Relaxed structures: P63mc AlN(11-20) on I4/mmm Ba4Sb2O(101)

4 cells of AlN(11-20) on 2 of Ba4Sb2O(101), with [1-100] along [010]; the film is strained by −2.2% and −4.6% in the plane and +2.6% along its normal. The learned potential PET-MAD placed the film on the substrate, for up to three pairs of terminations. DFT then relaxed up to 6 Å on each side of the interface, with the rest of the substrate held and the rest of the film rigid, and the same atoms of each slab alone.

The interface (96 Al, 40 Ba, 96 N, 10 O and 20 Sb atoms), relaxed in r2SCAN+rVV10:
262
Lattice="5.2513 0 0 0 18.9721 0 0 0 57.6" pbc="T T F"
Ba 2.621 0.869 7.044
Ba 5.246 10.355 7.044
Sb 2.624 3.951 7.959
Sb 5.249 13.438 7.959
Ba 5.248 6.231 8.076
Ba 2.622 15.717 8.076
Sb 2.619 8.864 8.767
Sb 5.244 18.35 8.767
Ba 5.248 2.645 10.069
Ba 2.622 12.131 10.069
O 5.248 6.107 10.679
O 2.623 15.593 10.679
Ba 2.623 5.836 10.791
Ba 5.249 15.322 10.791
Ba 5.25 8.694 11.548
Ba 2.624 18.18 11.548
Sb 2.626 2.677 12.601
Sb 0 12.163 12.601
Ba 0 5.087 13.295
Ba 2.626 14.573 13.295
Sb 2.626 7.497 13.989
Sb 0 16.984 13.989
Ba 0 1.374 14.958
Ba 2.626 10.86 14.958
O 0 4.361 15.818
Ba 2.626 4.361 15.818
Ba 0 13.846 15.818
O 2.626 13.846 15.818
Ba 0 7.347 16.678
Ba 2.626 16.833 16.678
Sb 2.626 1.223 17.647
Sb 0 10.71 17.647
Ba 0 3.634 18.341
Ba 2.626 13.12 18.341
Sb 2.626 6.044 19.035
Sb 0 15.53 19.035
Ba 2.626 9.406 20.004
Ba 0 18.892 20.004
O 0 2.907 20.864
Ba 2.626 2.907 20.864
Ba 0 12.393 20.864
O 2.626 12.393 20.864
Ba 0 5.894 21.724
Ba 2.626 15.38 21.724
Sb 0 9.256 22.693
Sb 2.626 18.742 22.693
Ba 0 2.18 23.387
Ba 2.626 11.666 23.387
Sb 2.626 4.59 24.081
Sb 0 14.077 24.081
Ba 2.626 7.953 25.05
Ba 0 17.439 25.05
O 0 1.454 25.91
Ba 2.626 1.454 25.91
Ba 0 10.939 25.91
O 2.626 10.939 25.91
Ba 2.632 14.024 26.611
Ba 5.239 4.534 26.825
Sb 2.576 17.316 27.81
Sb 0.014 7.892 27.946
Ba 5.195 0.97 28.45
Ba 2.717 10.534 28.487
Sb 0.076 12.781 28.676
Sb 2.582 3.21 29.024
Ba 5.082 15.705 30.062
Ba 2.611 6.717 30.162
Ba 0.184 10.136 30.69
Ba 2.421 18.769 30.82
O 2.623 9.917 31.194
O 0.175 17.835 31.255
Al 3.03 10.471 32.848
N 4.877 14.788 32.935
Al 4.846 17.94 32.913
N 2.972 7.266 33.005
N 3.044 12.317 32.989
N 3.092 17.244 32.991
N 4.818 0.865 33.099
N 5.012 5.185 33.063
N 4.767 9.8 33.104
N 3.03 3.213 33.214
Al 4.886 3.384 33.206
Al 4.669 13.004 33.156
Al 3.236 15.469 33.227
Al 3.212 5.45 33.322
Al 4.595 8.024 33.301
Al 3.166 1.438 33.413
N 2.197 9.933 34.531
Al 2.202 12.87 34.521
Al 0.463 15.349 34.523
N 0.418 17.241 34.529
Al 2.158 8.056 34.561
Al 0.413 10.466 34.564
N 0.415 12.36 34.571
N 2.229 14.779 34.589
Al 2.224 17.703 34.574
N 2.216 0.598 34.699
Al 0.431 1.081 34.724
Al 0.457 5.726 34.695
N 0.385 7.565 34.72
N 0.443 2.926 34.803
Al 2.183 3.468 34.854
N 2.221 5.277 34.86
Al 3.035 10.504 36.143
N 3.03 7.694 36.247
N 4.847 10.041 36.224
N 3.023 12.396 36.177
Al 4.828 12.892 36.183
N 4.872 14.79 36.157
Al 3.062 15.266 36.216
N 3.029 17.146 36.199
Al 4.837 17.624 36.201
N 4.849 0.514 36.283
Al 3.074 1.02 36.331
Al 4.814 3.435 36.347
N 4.836 5.28 36.314
Al 4.823 8.183 36.275
N 3.062 2.869 36.356
Al 3.081 5.849 36.353
Al 2.202 8.204 37.84
N 2.22 10.063 37.814
Al 0.419 10.551 37.82
N 0.402 12.425 37.813
Al 2.215 12.881 37.804
N 2.237 14.764 37.819
Al 0.43 15.246 37.809
N 0.405 17.117 37.82
Al 2.2 17.609 37.828
N 2.212 0.499 37.871
Al 0.441 1.027 37.862
N 0.432 2.887 37.883
Al 2.193 3.429 37.888
N 2.209 5.284 37.885
Al 0.442 5.815 37.866
N 0.422 7.671 37.855
N 4.844 0.539 39.435
Al 3.058 1.047 39.435
N 3.043 2.911 39.436
Al 4.83 3.418 39.436
N 4.844 5.282 39.435
Al 3.058 5.79 39.435
N 3.043 7.654 39.436
Al 4.83 8.161 39.436
N 4.844 10.025 39.435
Al 3.058 10.533 39.435
N 3.043 12.397 39.436
Al 4.83 12.904 39.436
N 4.844 14.768 39.435
Al 3.058 15.276 39.435
N 3.043 17.14 39.436
Al 4.83 17.647 39.436
N 2.219 0.539 41.027
Al 0.432 1.047 41.027
N 0.418 2.911 41.027
Al 2.204 3.418 41.027
N 2.219 5.282 41.027
Al 0.432 5.79 41.027
N 0.418 7.654 41.027
Al 2.204 8.161 41.027
N 2.219 10.025 41.027
Al 0.432 10.533 41.027
N 0.418 12.397 41.027
Al 2.204 12.904 41.027
N 2.219 14.768 41.027
Al 0.432 15.276 41.027
N 0.418 17.14 41.027
Al 2.204 17.647 41.027
N 4.844 0.539 42.618
Al 3.058 1.047 42.618
N 3.043 2.911 42.619
Al 4.83 3.418 42.619
N 4.844 5.282 42.618
Al 3.058 5.79 42.618
N 3.043 7.654 42.619
Al 4.83 8.161 42.619
N 4.844 10.025 42.618
Al 3.058 10.533 42.618
N 3.043 12.397 42.619
Al 4.83 12.904 42.619
N 4.844 14.768 42.618
Al 3.058 15.276 42.618
N 3.043 17.14 42.619
Al 4.83 17.647 42.619
N 2.219 0.539 44.21
Al 0.432 1.047 44.21
N 0.418 2.911 44.21
Al 2.204 3.418 44.21
N 2.219 5.282 44.21
Al 0.432 5.79 44.21
N 0.418 7.654 44.21
Al 2.204 8.161 44.21
N 2.219 10.025 44.21
Al 0.432 10.533 44.21
N 0.418 12.397 44.21
Al 2.204 12.904 44.21
N 2.219 14.768 44.21
Al 0.432 15.276 44.21
N 0.418 17.14 44.21
Al 2.204 17.647 44.21
N 4.843 0.539 45.796
Al 3.06 1.047 45.796
N 3.043 2.91 45.797
Al 4.827 3.418 45.796
N 4.843 5.282 45.796
Al 3.06 5.79 45.796
N 3.043 7.653 45.797
Al 4.827 8.161 45.796
N 4.843 10.025 45.796
Al 3.06 10.533 45.796
N 3.043 12.396 45.797
Al 4.827 12.904 45.796
N 4.843 14.768 45.796
Al 3.06 15.276 45.796
N 3.043 17.139 45.797
Al 4.827 17.648 45.796
N 2.226 0.542 47.392
Al 0.439 1.047 47.371
N 0.408 2.913 47.392
Al 2.196 3.419 47.372
N 2.226 5.285 47.392
Al 0.439 5.79 47.371
N 0.408 7.656 47.392
Al 2.196 8.162 47.372
N 2.226 10.028 47.392
Al 0.439 10.533 47.371
N 0.408 12.399 47.392
Al 2.196 12.905 47.372
N 2.226 14.771 47.392
Al 0.439 15.276 47.371
N 0.408 17.142 47.392
Al 2.196 17.648 47.372
N 4.846 0.533 48.971
Al 3.068 1.042 49.011
N 3.039 2.905 48.973
Al 4.817 3.413 49.011
N 4.846 5.276 48.971
Al 3.068 5.785 49.011
N 3.039 7.648 48.973
Al 4.817 8.156 49.011
N 4.846 10.019 48.971
Al 3.068 10.528 49.011
N 3.039 12.391 48.973
Al 4.817 12.899 49.011
N 4.846 14.762 48.971
Al 3.068 15.271 49.011
N 3.039 17.134 48.973
Al 4.817 17.642 49.011
Al 0.565 1.129 50.409
Al 2.066 3.502 50.409
Al 0.565 5.872 50.409
Al 2.066 8.245 50.409
Al 0.565 10.615 50.409
Al 2.066 12.988 50.409
Al 0.565 15.358 50.409
Al 2.066 17.731 50.409
N 2.244 0.525 50.584
N 0.388 2.896 50.583
N 2.244 5.268 50.584
N 0.388 7.639 50.583
N 2.244 10.011 50.584
N 0.388 12.383 50.583
N 2.244 14.754 50.584
N 0.388 17.125 50.583

The strained slab of P63mc AlN(11-20) alone (96 Al and 96 N atoms), relaxed in r2SCAN+rVV10:
192
Lattice="5.2513 0 0 0 18.9721 0 0 0 30.72" pbc="T T F"
N 4.874 0.498 6.584
N 3.016 2.87 6.584
N 4.874 5.241 6.584
N 3.015 7.613 6.584
N 4.874 9.984 6.584
N 3.015 12.356 6.584
N 4.874 14.727 6.584
N 3.015 17.099 6.584
Al 3.19 1.101 6.755
Al 4.699 3.473 6.755
Al 3.19 5.844 6.754
Al 4.699 8.216 6.755
Al 3.19 10.587 6.755
Al 4.699 12.959 6.755
Al 3.19 15.33 6.754
Al 4.699 17.702 6.755
N 2.224 0.505 8.204
Al 0.445 1.014 8.16
N 0.414 2.877 8.204
Al 2.193 3.386 8.16
N 2.224 5.248 8.204
Al 0.445 5.757 8.16
N 0.414 7.62 8.204
Al 2.193 8.129 8.161
N 2.224 9.991 8.204
Al 0.445 10.5 8.16
N 0.414 12.363 8.204
Al 2.193 12.872 8.16
N 2.224 14.734 8.204
Al 0.445 15.243 8.16
N 0.414 17.106 8.204
Al 2.193 17.615 8.16
N 4.856 0.515 9.783
Al 3.066 1.022 9.8
N 3.034 2.887 9.783
Al 4.823 3.393 9.8
N 4.856 5.258 9.783
Al 3.066 5.765 9.8
N 3.034 7.63 9.783
Al 4.823 8.136 9.8
N 4.856 10.002 9.783
Al 3.066 10.508 9.8
N 3.034 12.373 9.783
Al 4.823 12.879 9.8
N 4.856 14.745 9.783
Al 3.066 15.251 9.8
N 3.034 17.116 9.783
Al 4.823 17.622 9.8
N 2.221 0.513 11.383
Al 0.435 1.02 11.378
N 0.417 2.885 11.383
Al 2.204 3.392 11.378
N 2.221 5.256 11.383
Al 0.435 5.763 11.378
N 0.417 7.628 11.383
Al 2.204 8.135 11.378
N 2.221 9.999 11.383
Al 0.435 10.506 11.378
N 0.417 12.371 11.383
Al 2.204 12.878 11.378
N 2.221 14.742 11.383
Al 0.435 15.249 11.378
N 0.417 17.114 11.383
Al 2.203 17.621 11.378
N 4.845 0.514 12.972
Al 3.059 1.022 12.972
N 3.044 2.886 12.972
Al 4.831 3.393 12.972
N 4.845 5.257 12.972
Al 3.059 5.765 12.972
N 3.044 7.629 12.972
Al 4.831 8.136 12.972
N 4.845 10 12.972
Al 3.059 10.508 12.972
N 3.044 12.372 12.972
Al 4.831 12.879 12.972
N 4.845 14.743 12.972
Al 3.059 15.251 12.972
N 3.044 17.115 12.972
Al 4.831 17.622 12.972
N 2.219 0.514 14.563
Al 0.433 1.022 14.563
N 0.418 2.886 14.564
Al 2.205 3.393 14.563
N 2.219 5.257 14.563
Al 0.433 5.765 14.563
N 0.418 7.629 14.564
Al 2.205 8.136 14.563
N 2.219 10 14.563
Al 0.433 10.508 14.563
N 0.418 12.372 14.564
Al 2.205 12.879 14.563
N 2.219 14.743 14.563
Al 0.433 15.251 14.563
N 0.418 17.115 14.564
Al 2.205 17.622 14.563
N 4.845 0.514 16.154
Al 3.059 1.022 16.154
N 3.044 2.886 16.155
Al 4.831 3.393 16.155
N 4.845 5.257 16.154
Al 3.059 5.765 16.154
N 3.044 7.629 16.155
Al 4.831 8.136 16.155
N 4.845 10 16.154
Al 3.059 10.508 16.154
N 3.044 12.372 16.155
Al 4.831 12.879 16.155
N 4.845 14.743 16.154
Al 3.059 15.251 16.154
N 3.044 17.115 16.155
Al 4.831 17.622 16.155
N 2.219 0.514 17.746
Al 0.433 1.022 17.746
N 0.418 2.886 17.747
Al 2.205 3.393 17.746
N 2.219 5.257 17.746
Al 0.433 5.765 17.746
N 0.418 7.629 17.747
Al 2.205 8.136 17.746
N 2.219 10 17.746
Al 0.433 10.508 17.746
N 0.418 12.372 17.747
Al 2.205 12.879 17.746
N 2.219 14.743 17.746
Al 0.433 15.251 17.746
N 0.418 17.115 17.747
Al 2.205 17.622 17.746
N 4.844 0.514 19.332
Al 3.061 1.022 19.332
N 3.044 2.885 19.333
Al 4.828 3.393 19.333
N 4.844 5.257 19.332
Al 3.061 5.765 19.332
N 3.044 7.628 19.333
Al 4.828 8.136 19.333
N 4.844 10 19.332
Al 3.061 10.508 19.332
N 3.044 12.371 19.333
Al 4.828 12.88 19.333
N 4.844 14.743 19.332
Al 3.061 15.251 19.332
N 3.044 17.114 19.333
Al 4.828 17.623 19.333
N 2.227 0.517 20.929
Al 0.439 1.022 20.907
N 0.409 2.888 20.929
Al 2.197 3.394 20.908
N 2.227 5.26 20.929
Al 0.439 5.765 20.907
N 0.409 7.631 20.929
Al 2.197 8.137 20.908
N 2.227 10.003 20.929
Al 0.439 10.508 20.907
N 0.409 12.374 20.929
Al 2.197 12.88 20.908
N 2.227 14.746 20.929
Al 0.439 15.251 20.907
N 0.409 17.117 20.929
Al 2.197 17.623 20.908
N 4.847 0.508 22.507
Al 3.069 1.017 22.548
N 3.039 2.88 22.509
Al 4.818 3.388 22.547
N 4.847 5.251 22.507
Al 3.069 5.76 22.548
N 3.039 7.623 22.509
Al 4.818 8.131 22.547
N 4.847 9.994 22.507
Al 3.069 10.503 22.548
N 3.039 12.366 22.509
Al 4.818 12.874 22.547
N 4.847 14.737 22.507
Al 3.069 15.246 22.548
N 3.039 17.109 22.509
Al 4.818 17.617 22.547
Al 0.566 1.104 23.945
Al 2.067 3.477 23.945
Al 0.566 5.848 23.945
Al 2.067 8.22 23.945
Al 0.566 10.591 23.945
Al 2.067 12.963 23.945
Al 0.566 15.334 23.945
Al 2.067 17.706 23.945
N 2.245 0.5 24.121
N 0.389 2.872 24.12
N 2.245 5.243 24.121
N 0.389 7.615 24.12
N 2.245 9.986 24.121
N 0.389 12.358 24.12
N 2.245 14.729 24.121
N 0.389 17.101 24.12

The interface (96 Al, 40 Ba, 96 N, 10 O and 20 Sb atoms), relaxed in r2SCAN+rVV10:
262
Lattice="5.2513 0 0 0 18.9721 0 0 0 57.6" pbc="T T F"
Ba 2.62 7.097 7.048
Ba 5.246 16.583 7.048
O 5.246 7.791 7.289
O 2.62 17.277 7.289
Ba 2.62 0.591 8.218
Ba 5.245 10.077 8.218
Sb 2.629 4.114 8.945
Sb 0.004 13.6 8.945
Ba 0.001 6.334 9.476
Ba 2.626 15.82 9.476
Sb 2.62 8.915 10.218
Sb 5.245 18.401 10.218
Ba 0.002 2.838 11.232
Ba 2.627 12.324 11.232
O 0 5.814 12.072
Ba 2.626 5.814 12.072
Ba 0 15.3 12.072
O 2.626 15.3 12.072
Ba 0 8.801 12.932
Ba 2.626 18.287 12.932
Sb 2.626 2.677 13.901
Sb 0 12.163 13.901
Ba 0 5.087 14.595
Ba 2.626 14.573 14.595
Sb 2.626 7.497 15.289
Sb 0 16.984 15.289
Ba 0 1.374 16.258
Ba 2.626 10.86 16.258
O 0 4.361 17.118
Ba 2.626 4.361 17.118
Ba 0 13.846 17.118
O 2.626 13.846 17.118
Ba 0 7.347 17.978
Ba 2.626 16.833 17.978
Sb 2.626 1.223 18.947
Sb 0 10.71 18.947
Ba 0 3.634 19.641
Ba 2.626 13.12 19.641
Sb 2.626 6.044 20.335
Sb 0 15.53 20.335
Ba 2.626 9.406 21.304
Ba 0 18.892 21.304
O 0 2.907 22.164
Ba 2.626 2.907 22.164
Ba 0 12.393 22.164
O 2.626 12.393 22.164
Ba 0 5.894 23.024
Ba 2.626 15.38 23.024
Sb 0 9.256 23.993
Sb 2.626 18.742 23.993
Ba 0 2.18 24.687
Ba 2.626 11.666 24.687
Sb 2.626 4.59 25.382
Sb 0 14.077 25.382
Ba 2.651 7.862 26.183
Ba 0.006 17.598 26.447
O 0.009 1.443 27.174
Ba 2.624 1.335 27.345
Ba 5.189 10.958 27.294
O 2.547 11.31 27.481
Ba 0.095 4.232 27.861
Ba 2.584 13.87 27.943
Sb 0.082 7.819 28.666
Sb 2.618 17.32 29.08
Ba 2.494 10.222 29.951
Sb 2.78 3.253 30.107
Ba 2.842 6.476 30.442
Ba 5.019 0.877 30.524
Sb 5.013 12.381 30.715
Ba 5.115 15.865 30.832
Al 2.979 3.767 32.879
Al 3.398 13.413 32.949
N 3.175 0.576 32.969
N 3.062 5.609 33.005
N 1.246 7.956 32.98
N 2.94 10.515 32.986
Al 1.291 11.39 32.993
N 3.412 15.305 33.003
N 1.206 17.116 33.029
N 1.27 3.124 33.078
N 1.557 13.248 33.236
Al 2.931 17.722 33.163
Al 1.609 1.405 33.316
Al 1.408 6.208 33.323
Al 2.818 8.762 33.289
Al 1.591 15.288 33.386
Al 4.012 1.262 34.541
N 3.879 3.156 34.504
Al 0.395 8.615 34.522
N 0.464 10.5 34.516
Al 3.911 10.986 34.544
N 0.538 0.739 34.63
Al 0.407 3.692 34.579
Al 3.906 6.139 34.57
N 3.888 8.037 34.592
N 4.034 12.829 34.633
Al 0.473 17.832 34.609
N 0.407 5.575 34.671
Al 4.045 15.619 34.731
N 3.921 17.455 34.726
Al 0.55 13.319 34.798
N 0.535 15.141 34.883
Al 3.065 3.713 36.141
N 3.14 0.9 36.209
Al 1.33 1.35 36.237
N 1.264 3.22 36.204
N 3.078 5.616 36.182
Al 1.291 6.144 36.231
N 1.259 8.038 36.155
Al 3.07 8.527 36.225
N 3.12 10.393 36.179
Al 1.314 10.869 36.204
Al 3.131 13.25 36.245
N 1.363 12.711 36.316
N 3.139 15.102 36.285
N 1.326 17.508 36.284
Al 3.104 18.014 36.277
Al 1.388 15.666 36.381
N 0.48 0.899 37.835
Al 3.946 1.414 37.816
N 3.911 3.28 37.791
Al 0.465 3.753 37.807
N 0.477 5.635 37.82
Al 3.924 6.107 37.798
N 3.908 7.988 37.803
Al 0.455 8.495 37.809
N 0.485 10.354 37.81
Al 3.948 10.874 37.81
N 3.954 12.731 37.836
Al 0.466 18.015 37.846
Al 0.48 13.242 37.854
N 0.488 15.099 37.881
Al 3.974 15.626 37.857
N 3.946 17.486 37.85
N 3.111 0.885 39.419
Al 1.324 1.393 39.419
N 1.31 3.257 39.42
Al 3.096 3.764 39.419
N 3.111 5.628 39.419
Al 1.324 6.136 39.419
N 1.31 8 39.42
Al 3.096 8.507 39.419
N 3.111 10.371 39.419
Al 1.324 10.879 39.419
N 1.31 12.743 39.42
Al 3.096 13.25 39.419
N 3.111 15.114 39.419
Al 1.324 15.622 39.419
N 1.31 17.486 39.42
Al 3.096 17.993 39.419
N 0.485 0.885 41.01
Al 3.95 1.393 41.01
N 3.935 3.257 41.011
Al 0.471 3.764 41.011
N 0.485 5.628 41.01
Al 3.95 6.136 41.01
N 3.935 8 41.011
Al 0.471 8.507 41.011
N 0.485 10.371 41.01
Al 3.95 10.879 41.01
N 3.935 12.743 41.011
Al 0.471 13.25 41.011
N 0.485 15.114 41.01
Al 3.95 15.622 41.01
N 3.935 17.486 41.011
Al 0.471 17.993 41.011
N 3.111 0.885 42.602
Al 1.324 1.393 42.602
N 1.31 3.257 42.602
Al 3.096 3.764 42.602
N 3.111 5.628 42.602
Al 1.324 6.136 42.602
N 1.31 8 42.602
Al 3.096 8.507 42.602
N 3.111 10.371 42.602
Al 1.324 10.879 42.602
N 1.31 12.743 42.602
Al 3.096 13.25 42.602
N 3.111 15.114 42.602
Al 1.324 15.622 42.602
N 1.31 17.486 42.602
Al 3.096 17.993 42.602
N 0.485 0.885 44.193
Al 3.95 1.393 44.193
N 3.935 3.257 44.194
Al 0.471 3.764 44.194
N 0.485 5.628 44.193
Al 3.95 6.136 44.193
N 3.935 8 44.194
Al 0.471 8.507 44.194
N 0.485 10.371 44.193
Al 3.95 10.879 44.193
N 3.935 12.743 44.194
Al 0.471 13.25 44.194
N 0.485 15.114 44.193
Al 3.95 15.622 44.193
N 3.935 17.486 44.194
Al 0.471 17.993 44.194
N 3.11 0.885 45.779
Al 1.326 1.392 45.78
N 1.31 3.256 45.781
Al 3.093 3.764 45.78
N 3.11 5.628 45.779
Al 1.326 6.135 45.78
N 1.31 7.999 45.781
Al 3.093 8.507 45.78
N 3.11 10.371 45.779
Al 1.326 10.878 45.78
N 1.31 12.742 45.781
Al 3.093 13.25 45.78
N 3.11 15.114 45.779
Al 1.326 15.621 45.78
N 1.31 17.485 45.781
Al 3.093 17.993 45.78
N 0.493 0.888 47.376
Al 3.956 1.393 47.355
N 3.926 3.258 47.376
Al 0.462 3.765 47.356
N 0.493 5.631 47.376
Al 3.956 6.136 47.355
N 3.926 8.001 47.376
Al 0.462 8.508 47.356
N 0.493 10.374 47.376
Al 3.956 10.879 47.355
N 3.926 12.744 47.376
Al 0.462 13.251 47.356
N 0.493 15.117 47.376
Al 3.956 15.622 47.355
N 3.926 17.487 47.376
Al 0.462 17.994 47.356
N 3.113 0.879 48.955
Al 1.334 1.387 48.995
N 1.305 3.251 48.956
Al 3.084 3.758 48.994
N 3.113 5.622 48.955
Al 1.334 6.13 48.995
N 1.305 7.994 48.956
Al 3.084 8.502 48.994
N 3.113 10.365 48.955
Al 1.334 10.873 48.995
N 1.305 12.737 48.956
Al 3.084 13.244 48.994
N 3.113 15.108 48.955
Al 1.334 15.617 48.995
N 1.305 17.48 48.956
Al 3.084 17.988 48.994
Al 4.082 1.475 50.393
Al 0.332 3.847 50.393
Al 4.082 6.218 50.393
Al 0.332 8.59 50.393
Al 4.082 10.961 50.393
Al 0.332 13.333 50.393
Al 4.082 15.704 50.393
Al 0.332 18.076 50.393
N 0.51 0.871 50.568
N 3.906 3.242 50.567
N 0.51 5.614 50.568
N 3.906 7.985 50.567
N 0.51 10.357 50.568
N 3.906 12.728 50.567
N 0.51 15.1 50.568
N 3.906 17.471 50.567
